Relaxed surfaces of Co2ZrGe2 (I4/mmm)

Miller indices refer to the conventional cell with roughly a = 3.8 Å, c = 10.1 Å. A slab's termination, or an adsorbate's site, needn't be the most stable one. Unless it was free, the lattice is the bulk crystal's, which may come from another functional.

A (001) slab (8 Co, 8 Ge and 4 Zr atoms), relaxed in RPBE:
20
Lattice="3.8481 0 0 0 7.6962 0 0 0 25.1554" pbc="T T F"
Zr 0 0.001 8.173
Ge 1.924 2.056 8.556
Ge 1.924 5.642 8.556
Co 1.924 0.001 10.023
Co 0 1.911 10.001
Co 0 5.786 10.001
Co 1.924 3.849 10.055
Ge 0 0.001 11.344
Ge 0 3.849 11.336
Zr 1.924 1.881 12.578
Zr 1.924 5.815 12.577
Ge 0 -0.001 13.812
Ge 0 3.848 13.82
Co 1.924 3.848 15.101
Co 1.924 7.695 15.133
Co 0 1.91 15.154
Co 0 5.785 15.155
Ge 1.924 2.055 16.599
Ge 1.924 5.64 16.6
Zr 0 7.695 16.983

A (001) slab with N added as an adsorbate (16 Co, 16 Ge, 1 N and 8 Zr atoms), relaxed in RPBE with the first 26 atoms held:
41
Lattice="7.6962 0 0 0 7.6962 0 0 0 25.1554" pbc="T T F"
Zr 0 0.001 6.923
Zr 3.848 0.001 6.923
Ge 1.924 2.056 7.306
Ge 5.772 2.056 7.306
Ge 1.924 5.642 7.306
Ge 5.772 5.642 7.306
Co 1.924 0.001 8.773
Co 5.772 0.001 8.773
Co 0 1.911 8.751
Co 3.848 1.911 8.751
Co 1.924 3.849 8.805
Co 5.772 3.849 8.805
Co 0 5.786 8.751
Co 3.848 5.786 8.751
Ge 0 0.001 10.094
Ge 3.848 0.001 10.094
Ge 0 3.849 10.086
Ge 3.848 3.849 10.086
Zr 1.924 1.881 11.328
Zr 5.772 1.881 11.328
Zr 1.924 5.815 11.327
Zr 5.772 5.815 11.327
Ge 0 -0.001 12.562
Ge 3.848 -0.001 12.562
Ge 0 3.848 12.57
Ge 3.848 3.848 12.57
Co 1.924 0.02 13.813
Co 1.924 3.809 13.797
Co 3.86 1.907 13.885
Co 7.684 1.907 13.885
Co 5.772 3.843 13.876
Co 3.866 5.791 13.905
Co 7.678 5.791 13.905
Co 5.772 7.682 13.878
Ge 1.924 5.566 15.205
Ge 5.772 1.959 15.317
Ge 1.924 2.062 15.279
Ge 5.772 5.7 15.346
Zr 0.225 7.619 15.928
Zr 3.623 7.619 15.928
N 1.924 6.756 16.783
